Relaxed structures: amorphous As26Ge20Te49Se5

A learned potential made each cell by melting and quenching, and DFT then relaxed it at 0 K.

A cell of the glass, with its volume free (26 As, 20 Ge, 5 Se and 49 Te atoms), relaxed in r2SCAN+rVV10:
100
Lattice="14.8359 0 0 0 14.8359 0 0 0 14.8359" pbc="T T T"
Ge 11.149 0.172 0.161
As 12.689 6.383 0.379
Te 7.083 12.819 0.442
As 5.214 3.441 0.751
As 2.818 14.109 1.125
Se 3.826 7.108 1.322
Te 12.886 8.758 1.378
Te 8.219 8.638 1.688
Te 2.78 10.491 1.694
Ge 8.323 11.214 2.129
Te 10.754 3.319 2.194
As 0.597 5.95 2.165
Ge 4.008 4.932 2.306
Te 6.53 1.906 2.419
As 4.287 12.494 2.442
Te 10.833 11.737 2.499
Se 0.989 14.703 2.522
Te 10.52 14.445 2.635
As 1.815 3.838 2.684
As 8.711 4.75 3.032
As 13.479 5.7 3.712
Te 12.903 3.165 3.928
Te 1.53 7.699 3.905
Te 14.1 11.519 4.344
Te 5.865 9.186 4.388
As 7.274 3.343 4.502
Te 5.213 5.755 4.471
Te 9.554 6.666 4.547
Te 7.158 11.686 4.514
Ge 1.086 13.338 4.526
Te 3.624 12.903 4.877
As 1.518 3.697 5.117
Ge 0.409 5.899 5.416
Te 8.793 1.406 5.545
Te 12.604 8.568 5.54
Te 11.994 14.218 5.9
Ge 3.736 4.229 5.989
Te 4.537 1.772 6.338
Te 9.497 10.991 6.412
Te 0.858 0.113 6.542
Te 10.406 5.187 6.761
Ge 14.069 10.408 6.845
Ge 5.039 8.976 6.88
Te 2.399 9.518 6.959
Ge 9.555 13.598 7.269
As 12.76 1.464 7.402
Ge 6.953 1.595 7.385
Ge 14.237 6.184 7.682
As 5.744 6.721 7.736
As 11.938 7.103 7.685
Te 3.307 5.832 8.02
As 13.592 13.998 7.979
Te 6.266 10.741 8.315
As 2.805 11.756 8.335
Te 11.612 10.63 8.401
Te 0.046 3.763 8.573
Te 7.341 3.746 8.772
Te 6.71 14.391 9.016
Te 10.782 1.889 9.165
Te 0.307 7.965 9.399
Te 11.023 13.126 9.492
As 4.85 3.324 9.587
As 2.794 0.239 9.775
As 4.145 10.4 9.888
Te 0.851 11.775 10.1
As 5.808 7.299 10.172
Te 11.567 5.583 10.424
Te 8.382 7.503 10.444
Ge 5.021 0.998 10.514
Ge 13.51 3.851 10.796
Te 1.943 2.337 11.12
Ge 13.227 7.483 11.145
As 12.42 1.649 11.248
Ge 5.402 5.034 11.263
Te 8.273 11.266 11.308
Te 4.728 12.357 11.548
As 2.267 13.432 11.564
Te 12.178 9.749 11.946
Te 8.404 0.475 12.127
Se 7.295 4.309 12.575
Ge 8.034 8.999 12.588
Se 3.612 5.482 12.75
Se 0.013 4.433 12.76
As 11.437 2.979 13.123
Te 5.259 0.795 13.167
Ge 14.162 6.667 13.227
Ge 8.739 12.941 13.239
Te 5.553 9.052 13.369
Te 1.158 8.522 13.48
Te 11.336 12.903 13.516
Te 2.513 1.358 13.684
Te 10.303 6.439 14.042
Ge 13.847 9.889 14.032
As 9.476 1.782 14.157
Ge 5.096 6.638 14.224
As 9.797 8.945 14.401
As 2.163 12.101 14.548
Te 13.204 1.767 14.678
As 6.926 5.1 14.815
Te 14.383 12.333 14.781

A cell of the glass, with its volume free (26 As, 20 Ge, 5 Se and 49 Te atoms), relaxed in r2SCAN+rVV10:
100
Lattice="14.8511 0 0 0 14.8511 0 0 0 14.8511" pbc="T T T"
Te 7.028 0.787 0.103
Te 13.117 1.248 0.063
Te 9.011 2.923 0.213
Ge 2.054 3.174 0.212
As 9.307 7.284 0.207
Te 12.002 12.03 0.444
Ge 10.622 0.955 0.608
Te 2.429 9.932 0.584
Te 4.789 12.782 0.614
Te 4.531 3.932 0.737
Te 11.527 4.678 0.937
Se 0.935 5.181 0.964
Ge 6.061 8.335 1.1
Te 7.283 6.045 1.37
As 1.262 1.432 1.731
Ge 3.134 6.045 1.995
As 6.761 11.524 2.034
Te 12.922 8.15 2.202
Ge 10.334 8.068 2.385
As 3.346 0.516 2.595
Ge 7.505 0.608 2.661
Ge 4.379 2.706 3.111
Ge 0.522 3.528 3.084
As 5.4 9.684 3.114
Te 9.731 10.519 3.069
Te 10.146 0.32 3.204
Ge 11.325 4.723 3.502
Te 0.369 12.093 3.464
Te 6.472 13.411 3.9
Te 6.812 2.73 4.054
Te 13.447 0.996 4.222
Te 9.601 6.499 4.373
Te 2.742 4.176 4.491
As 13.393 9.17 4.526
As 7.128 8.541 4.55
Te 10.24 2.63 4.821
Te 13.549 5.272 4.754
Se 2.039 8.428 4.767
As 11.687 10.98 4.801
Se 2.655 0.438 4.915
Ge 0.509 14.235 4.937
Ge 1.878 10.794 5.172
As 4.073 11.941 5.218
Te 5.766 6.546 5.654
As 12.468 7.336 5.984
As 7.361 10.331 6.364
Ge 12.757 0.593 6.748
As 4.915 10.224 6.833
Se 11.06 13.785 6.812
Te 10.869 10.123 7.136
As 1.847 8.27 7.217
Te 3.8 13.491 7.318
Ge 14.458 7.183 7.472
Te 0.825 10.698 7.535
Te 0.194 14.384 7.551
Te 7.262 0.661 7.797
Te 11.891 2.755 8.003
Te 0.247 4.66 8.041
As 5.205 7.559 8.029
Ge 7.432 8.594 8.148
Te 7.564 3.426 8.197
Te 9.316 6.788 8.225
Ge 12.271 12.185 8.267
Te 2.938 4.913 8.44
Te 7.54 12.375 8.703
As 4.984 11.694 8.864
Se 13.268 8.119 9.368
As 10.153 0.196 9.841
As 5.847 5.899 9.806
As 6.374 0.146 10.203
Te 13.518 2.419 10.199
As 4.895 2.216 10.532
Te 7.401 9.678 10.537
Te 3.139 8.555 10.605
Te 2.311 14.421 10.596
Ge 8.288 3.123 10.699
Te 10.729 12.575 10.735
As 3.545 5.954 10.813
Ge 9.16 6.744 10.827
As 14.378 6.851 11.032
Te 0.205 11.107 11.099
As 13.009 13.834 11.402
As 8.403 0.795 11.486
Te 10.327 4.526 11.522
As 11.731 1.067 11.632
As 6.89 7.246 11.601
Ge 0.87 8.711 11.914
Te 10.581 8.721 11.881
As 3.558 1.086 12.313
Te 6.236 3.673 12.254
Ge 2.12 12.457 12.327
Te 1.662 2.921 12.516
Te 4.718 11.932 12.82
Te 12.513 7.007 12.928
Ge 13.433 13.662 13.864
Te 7.871 9.478 14.433
Te 3.928 7.745 14.543
Te 0.143 8.704 14.451
Te 1.127 13.398 14.538
Te 9.627 13.483 14.772

A cell of the glass, with its volume free (26 As, 20 Ge, 5 Se and 49 Te atoms), relaxed in r2SCAN+rVV10:
100
Lattice="14.6276 0 0 0 14.6276 0 0 0 14.6276" pbc="T T T"
Ge 10.201 1.87 0.027
Te 9.749 7.086 0.226
Te 14.301 1.58 0.342
Ge 1.792 10.619 0.505
Te 5.846 5.129 0.816
As 6.408 14.553 0.793
Ge 4.526 8.232 0.928
Te 4.335 11.019 0.993
Te 11.942 0.077 1.127
Ge 9.662 10.496 1.133
Ge 12.016 7.941 1.281
Te 3.231 0.334 1.576
Te 7.995 1.821 1.618
Se 2.018 4.686 1.884
As 9.778 12.926 1.876
Te 11.242 3.955 2.011
As 0.716 0.123 2.264
Te 14.432 10.511 2.302
Te 13.591 6.334 2.64
Te 6.581 8.254 2.757
Ge 4.194 4.805 2.891
Te 8.976 5.225 2.918
Te 11.344 9.649 3.146
As 2.98 8.325 3.229
As 4.321 13.555 3.507
Ge 0.491 8.292 3.606
As 2.471 11.935 3.763
As 5.879 10.446 4.026
Te 8.268 13.231 4.046
As 11.779 2.23 4.098
Te 0.784 1.853 4.243
Te 4.975 2.73 4.351
As 3.927 6.546 4.646
As 3.566 10.02 4.952
Te 9.449 2.356 5.337
Te 1.625 5.384 5.258
Te 9.884 6.781 5.256
As 9.321 11.139 5.344
Te 12.237 13.811 5.423
As 3.553 14.574 5.657
Te 12.986 3.829 5.834
Ge 0.101 14.504 5.791
As 1.854 12.812 6.038
Te 14.546 9.071 6.066
Te 7.237 9.832 6.252
Ge 10.519 4.484 6.354
Te 5.257 12.845 6.787
Ge 5.124 3.453 6.884
Se 6.659 5.258 6.909
Ge 1.04 7.002 7.248
Te 11.213 8.175 7.549
Ge 10.129 11.935 7.603
As 12.611 12.265 7.622
Te 6.612 1.564 7.889
Te 0.333 1.305 8.023
Te 3.241 7.98 8.314
As 12.099 14.549 8.519
Te 3.142 3.754 8.597
Se 10.122 4.307 8.672
Te 9.424 14.235 8.682
As 4.676 14.546 8.705
Te 14.226 5.392 8.768
Ge 6.55 5.461 9.283
Ge 10.068 6.597 9.264
Te 9.303 10.301 9.447
Te 1.863 12.156 9.411
Ge 4.148 5.908 9.71
Se 7.844 7.367 9.782
Te 5.206 10.785 9.788
Ge 0.693 14.349 10.067
Te 12.981 10.472 10.432
As 5.84 13.273 10.529
Te 7.14 3.332 10.716
As 13.755 7.017 10.77
Ge 8.931 12.385 11.126
Te 12.807 14.46 11.224
As 11.409 6.353 11.342
Te 2.482 1.016 11.513
Ge 0.732 11.011 11.484
As 2.058 8.92 11.682
Te 13.81 3.167 11.755
Ge 11.436 12.135 11.794
As 3.593 6.304 12.14
As 4.203 10.166 12.154
As 4.111 13.7 12.322
Te 9.352 0.206 12.613
Te 10.986 3.826 12.608
Te 5.6 7.962 12.61
As 10.64 8.306 12.64
Te 0.21 5.539 12.684
Te 8.215 4.785 12.868
Te 5.645 1.026 13.172
Te 7.726 11.106 13.228
As 4.618 4.278 13.286
Te 0.843 12.53 13.597
As 12.809 8.897 13.698
Se 1.641 8.479 14.02
Te 2.431 3.289 14.413
Te 11.973 11.332 14.355
Ge 8.322 13.328 14.506

A cell of the glass, with its volume free (26 As, 20 Ge, 5 Se and 49 Te atoms), relaxed in r2SCAN+rVV10:
100
Lattice="14.7342 0 0 0 14.7342 0 0 0 14.7342" pbc="T T T"
As 0.115 11.113 0.151
Ge 2.769 12.966 0.372
Te 6.919 0.754 0.812
Te 10.986 5.092 1.096
Te 2.441 10.55 1.291
Te 13.179 2.153 1.594
Te 10.661 14.645 1.728
As 5.699 4.15 1.787
As 8.26 13.53 1.848
As 13.776 4.788 1.895
Se 4.359 7.329 1.932
Te 10.996 10.571 1.914
As 0.506 0.243 2.007
As 7.843 7.297 2.022
Te 14.627 7.857 2.029
Ge 13.599 10.318 2.138
Te 1.937 4.547 2.198
Te 3.592 14.367 2.406
Te 7.622 2.651 2.74
As 9.412 5.671 3.105
Te 5.245 12.265 3.112
As 5.991 6.166 3.242
Se 13.726 13.877 3.54
Te 7.612 9.301 3.747
As 10.707 7.226 4.54
Ge 10.376 12.753 4.532
Ge 14.142 10.608 4.552
Te 3.919 8.644 5.057
Te 1.768 1.409 5.265
Te 14.24 8.102 5.323
Te 1.661 11.624 5.361
Te 10.589 0.602 5.508
Ge 0.423 13.918 5.469
Se 12.827 4.072 5.562
As 8.912 8.323 5.815
Te 4.728 12.91 5.798
Te 12.104 11.3 6.013
Te 6.038 0.526 6.137
Te 1.827 5.033 6.136
Ge 10.956 5.439 6.228
Te 8.395 11.865 6.19
Te 8.767 3.983 6.288
Ge 1.946 7.789 6.359
Te 7.454 6.368 6.918
As 8.104 14.139 7.384
As 14.296 4.314 7.465
Ge 11.866 0.097 7.668
Ge 4.021 10.079 7.67
As 14.121 13.846 7.731
As 2.531 1.11 7.754
Ge 2.872 3.597 8.151
As 13.671 6.642 8.238
Se 6.343 9.309 8.445
As 0.218 1.262 8.633
As 11.374 5.889 8.612
Te 5.368 3.873 8.766
Te 2.307 8.301 8.87
Te 10.472 8.346 8.869
Te 10.798 12.79 9.104
Te 3.098 12.368 9.177
Te 11.759 2.09 9.389
As 9.143 1.733 9.49
Te 6.864 13.293 9.664
Te 14.216 10.601 9.904
As 5.011 1.556 10.021
Te 1.625 4.268 10.364
Te 8.479 5.212 10.416
Te 5.829 7.906 10.495
Ge 13.164 12.984 10.51
Ge 12.372 8.938 10.625
Ge 9.107 14.24 10.586
Te 13.71 6.668 10.903
Te 0.733 0.378 11.04
Te 8.804 10.564 11.226
Ge 2.765 2.047 11.294
As 8.776 2.902 11.635
As 2.125 12.174 11.606
Te 2.603 9.577 12.025
As 5.136 10.101 11.978
Te 6.406 1.974 12.23
Ge 7.771 8.414 12.31
Ge 11.06 10.022 12.486
Te 12.62 3.922 12.658
Te 9.476 6.479 12.697
Te 3.538 5.937 12.753
Te 4.228 13.174 12.934
Te 12.069 12.424 13.013
Ge 9.757 13.891 12.999
As 12.626 1.526 13.809
Te 2.85 1.958 13.933
Te 0.057 7.667 13.945
As 6.205 9.119 14.055
Ge 14.405 5.08 14.237
Te 8.069 12.303 14.221
As 10.121 1.284 14.272
Ge 2.06 4.383 14.363
Ge 5.235 6.858 14.467
Se 6.926 5.135 14.649
As 0.413 13.588 14.648
Te 10.919 8.612 14.698

A cell of the glass, with its volume free (26 As, 20 Ge, 5 Se and 49 Te atoms), relaxed in r2SCAN+rVV10:
100
Lattice="14.7796 0 0 0 14.7796 0 0 0 14.7796" pbc="T T T"
Te 1.053 12.667 0.213
Te 13.051 4.304 0.294
Se 5.65 6.998 0.498
Ge 7.437 8.586 0.455
Ge 10.964 9.121 0.484
As 4.392 14.42 0.712
Te 13.335 8.076 0.813
Te 8.892 12.295 0.965
As 1.423 0.382 1.089
Te 6.571 2.802 1.07
Te 1.889 6.129 1.59
Te 11.231 13.591 1.803
Te 2.095 3.409 1.855
As 6.464 0.289 1.959
Te 13.732 0.945 2.068
Te 4.616 11.82 2.125
Ge 4.561 3.107 2.741
As 10.37 9.825 2.748
Te 1.906 11.309 2.683
Ge 8.282 8.563 2.83
Te 8.84 6.049 3.304
Te 10.334 2.342 3.675
As 11.818 8.043 3.697
As 4.815 0.864 3.764
Se 5.168 5.1 3.848
Te 13.521 11.641 3.917
Te 0.781 6.734 4.114
Ge 10.386 14.566 4.113
Te 8.253 13.099 4.413
Te 14.184 4.462 4.782
Te 1.369 14.671 4.935
Te 7.072 9.224 5.063
As 10.373 6.798 5.239
Ge 12.452 9.706 5.326
Te 6.442 1.955 5.521
Te 2.442 10.552 5.602
Ge 0.525 12.288 5.673
As 2.933 2.882 5.984
Se 11.796 14.256 6.012
Ge 4.294 4.968 6.084
Te 4.982 12.481 6.212
Te 9.945 3.134 6.294
Ge 6.918 14.275 6.309
Te 3.143 7.263 6.417
As 10.471 10.616 6.486
As 9.07 8.524 6.611
Ge 3.112 14.179 6.845
As 0.853 3.827 6.947
Te 14.124 8.495 6.874
As 14.572 1.57 7.205
Te 6.384 5.31 7.627
Ge 10.883 1.01 7.697
As 3.637 1.554 7.945
As 14.42 12.739 7.884
As 8.53 0.003 8.116
As 12.229 4.603 8.255
Te 5.248 7.754 8.382
Ge 11.716 10.59 8.637
As 14.192 10.375 8.71
As 1.842 13.333 8.784
As 1.42 1.023 9.045
Te 7.074 1.747 9.318
Se 7.816 11.018 9.255
Te 13.071 2.415 9.416
Te 10.021 4.91 9.681
Te 14.047 6.182 9.757
Ge 8.858 13.019 9.819
Te 11.463 12.817 9.994
Te 2.929 6.15 10.121
Te 11.18 8.565 10.188
Te 0.948 4.057 10.535
Te 3.904 10.413 10.55
Ge 8.994 2.707 10.816
Te 4.631 4.083 10.804
Te 7.362 7.637 10.866
Ge 8.864 9.878 11.277
As 1.661 9.253 11.683
Te 0.107 11.382 11.815
Te 2.942 0.032 11.982
As 10.236 0.837 11.98
Ge 5.491 8.962 12.044
Ge 12.706 9.819 12.225
Te 8.203 13.985 12.158
Te 13.61 0.525 12.613
Te 7.719 4.127 12.563
Te 11.671 4.848 12.701
Te 13.949 7.581 12.891
As 1.398 3.727 13.275
As 3.865 3.849 13.327
Te 4.958 1.384 13.398
As 4.238 7.276 13.35
Ge 1.167 1.237 13.488
Te 6.649 10.628 13.745
Te 10.911 11.285 13.814
As 9.726 4.016 14.243
Se 9.387 7.63 14.185
Te 2.528 9.119 14.183
Ge 3.913 12.178 14.252
As 10.046 1.545 14.353
Ge 12.53 1.799 14.653

A cell of the glass, with its volume free (26 As, 20 Ge, 5 Se and 49 Te atoms), relaxed in r2SCAN+rVV10:
100
Lattice="14.5853 0 0 0 14.5853 0 0 0 14.5853" pbc="T T T"
Te 10.773 8.724 0.335
Te 9.447 4.927 0.433
As 0.737 10.949 0.434
As 11.171 14.379 0.508
Te 13.346 3.811 0.587
Te 8.605 11.413 0.739
Ge 4.911 1.238 0.988
Te 9.087 1.34 1.052
Ge 0.69 5.455 1.38
As 11.572 6.492 1.51
Se 6.929 7.704 1.613
As 6.935 13.294 1.577
Te 14.071 12.964 1.72
As 3.278 13.958 1.72
Te 14.192 7.75 1.881
As 0.428 2.128 1.951
As 12.204 11.165 2.137
As 10.316 12.778 2.2
As 4.85 12.108 2.34
Se 1.616 3.927 3.059
Te 5.231 4.194 3.081
As 7.783 5.964 3.054
Te 12.867 1.814 3.532
Te 2.627 7.541 3.749
Te 10.316 7.198 3.83
Te 2.682 0.736 3.943
Te 7.937 10.717 4.024
Te 1.675 11.418 4.025
Te 9.529 2.993 4.208
Te 6.704 0.341 4.477
Ge 5.061 12.771 4.736
Te 13.525 4.799 4.838
Ge 4.588 6.111 4.804
Te 12.386 10.869 4.781
As 3.439 9.697 5.037
Ge 4.935 2.436 5.16
Ge 10.853 5.003 5.217
Te 6.879 7.229 5.251
As 2.755 13.285 5.616
Ge 9.923 11.096 5.651
Te 13.846 0.893 5.988
As 6.111 10.848 5.99
Te 10.215 13.682 6.002
Te 13.825 7.199 6.284
As 2.603 3.18 6.494
Ge 8.732 2.374 6.624
Se 6.814 3.813 6.728
As 7.921 0.053 6.834
Ge 0.01 3.265 6.927
Te 3.458 5.549 7.177
Te 9.948 9.022 7.317
As 10.13 5.4 7.514
Te 2.501 9.487 7.472
As 10.611 3.023 8.048
As 3.876 1.694 8.074
Ge 12.382 6.243 8.221
Te 14.174 10.945 8.207
Te 7.113 11.7 8.341
Te 5.71 7.729 8.686
Ge 5.766 3.214 8.842
Te 0.51 0.538 8.973
Ge 7.915 9.275 9.001
Te 3.546 11.989 8.968
Te 11.426 14.461 9.171
Te 13.631 4.173 9.274
Ge 1.074 12.586 9.55
Te 11.887 11.803 9.706
Se 7.298 1.675 9.968
Ge 6.044 5.457 10.009
Te 11.769 8.045 10.035
Ge 9.239 3.095 10.11
As 2.606 1.652 10.171
Te 1.271 7.773 10.244
As 2.426 5.395 10.464
Te 8.57 5.567 10.626
Te 3.96 14.137 10.979
As 8.766 9.603 11.356
Ge 11.823 0.346 11.694
As 4.456 5.547 11.933
Te 12.186 6.104 11.945
Se 7.054 11.255 11.859
Te 3.894 9.019 11.97
Ge 0.448 12.669 11.976
Te 10.766 2.689 12.204
As 4.674 3.045 12.154
As 7.308 7.912 12.46
Te 0.951 4.826 12.597
Te 14.234 0.477 12.715
Ge 14.58 7.512 12.66
Te 13.727 10.587 12.923
Te 10.357 13.153 12.93
Ge 8.135 1.205 13.124
As 5.963 9.773 13.462
Te 2.471 12.394 13.587
Te 6.743 3.552 13.693
Te 5.954 13.983 13.838
Te 2.932 2.197 14.03
Te 2.579 8.263 14.291
As 2.721 5.536 14.478
Ge 8.573 7.317 14.483
